Relaxed structures from a DFT study of a free-standing (100) film of 8 cation layers cut from tetragonal (P42/nmc) HfO2; indexed on a 3.6 × 3.6 × 5.2 Å cell, bare

They can include metastable forms, forms that only their symmetry keeps from distorting, and reference structures, such as a clean host or a free molecule. Many lattices were held, and may come from another functional. Learned potentials proposed many of the starting structures, and made any amorphous part.

A film (16 Hf and 32 O atoms), relaxed in r2SCAN+rVV10:
48
Lattice="5.1571 0 0 0 7.1306 0 0 0 27" pbc="T T F"
O 0.229 1.782 6.993
O 0.229 5.347 6.993
O 2.644 1.783 7.056
O 2.644 5.348 7.056
Hf 1.364 0 7.379
Hf 1.364 3.565 7.379
Hf 4.002 1.783 8.54
Hf 4.002 5.348 8.54
O 5.116 0 8.806
O 5.116 3.565 8.806
O 2.627 0 8.941
O 2.627 3.565 8.941
O 3.639 1.783 10.672
O 3.639 5.348 10.672
O 1.145 1.783 10.801
O 1.145 5.348 10.801
Hf 2.173 0 11.011
Hf 2.173 3.565 11.011
Hf 4.854 1.783 12.314
Hf 4.854 5.348 12.314
O 0.732 0 12.531
O 0.732 3.565 12.531
O 3.397 0.001 12.622
O 3.397 3.566 12.622
O 4.339 1.783 14.378
O 4.339 5.349 14.378
O 1.847 1.784 14.469
O 1.847 5.349 14.469
Hf 2.882 0.001 14.686
Hf 2.882 3.567 14.686
Hf 0.406 1.784 15.989
Hf 0.406 5.349 15.989
O 1.433 0.001 16.198
O 1.433 3.567 16.198
O 4.096 0.002 16.328
O 4.096 3.567 16.328
O 5.108 1.784 18.059
O 5.108 5.35 18.059
O 2.619 1.785 18.193
O 2.619 5.35 18.193
Hf 3.734 0.002 18.46
Hf 3.734 3.567 18.46
Hf 1.215 1.785 19.621
Hf 1.215 5.35 19.621
O 5.092 0.002 19.944
O 5.092 3.567 19.944
O 2.35 0.003 20.007
O 2.35 3.568 20.007

A film (16 Hf and 32 O atoms), relaxed in r2SCAN+rVV10:
48
Lattice="5.1571 0 0 0 7.1306 0 0 0 27" pbc="T T F"
O 0.231 1.789 6.999
O 0.231 5.354 6.999
O 2.646 1.789 7.061
O 2.646 5.355 7.061
Hf 1.366 0.006 7.385
Hf 1.366 3.572 7.385
Hf 4.005 1.789 8.545
Hf 4.005 5.355 8.545
O 5.121 0.006 8.814
O 5.121 3.572 8.814
O 2.632 0.007 8.945
O 2.632 3.572 8.945
O 3.642 1.789 10.676
O 3.642 5.354 10.676
O 1.147 1.79 10.805
O 1.147 5.355 10.805
Hf 2.174 0.007 11.013
Hf 2.174 3.573 11.013
Hf 4.855 1.79 12.317
Hf 4.855 5.355 12.317
O 0.734 0.007 12.535
O 0.734 3.573 12.535
O 3.398 0.007 12.623
O 3.398 3.573 12.623
O 4.333 1.79 14.377
O 4.333 5.355 14.377
O 1.84 1.791 14.466
O 1.84 5.356 14.466
Hf 2.876 0.008 14.683
Hf 2.876 3.573 14.683
Hf 0.4 1.791 15.987
Hf 0.4 5.356 15.987
O 1.427 0.008 16.195
O 1.427 3.573 16.195
O 4.09 0.008 16.324
O 4.09 3.573 16.324
O 5.1 1.79 18.055
O 5.1 5.355 18.055
O 2.611 1.791 18.186
O 2.611 5.356 18.186
Hf 3.727 0.008 18.455
Hf 3.727 3.573 18.455
Hf 1.208 1.791 19.615
Hf 1.208 5.356 19.615
O 5.086 0.008 19.939
O 5.086 3.573 19.939
O 2.344 0.008 20.001
O 2.344 3.573 20.001
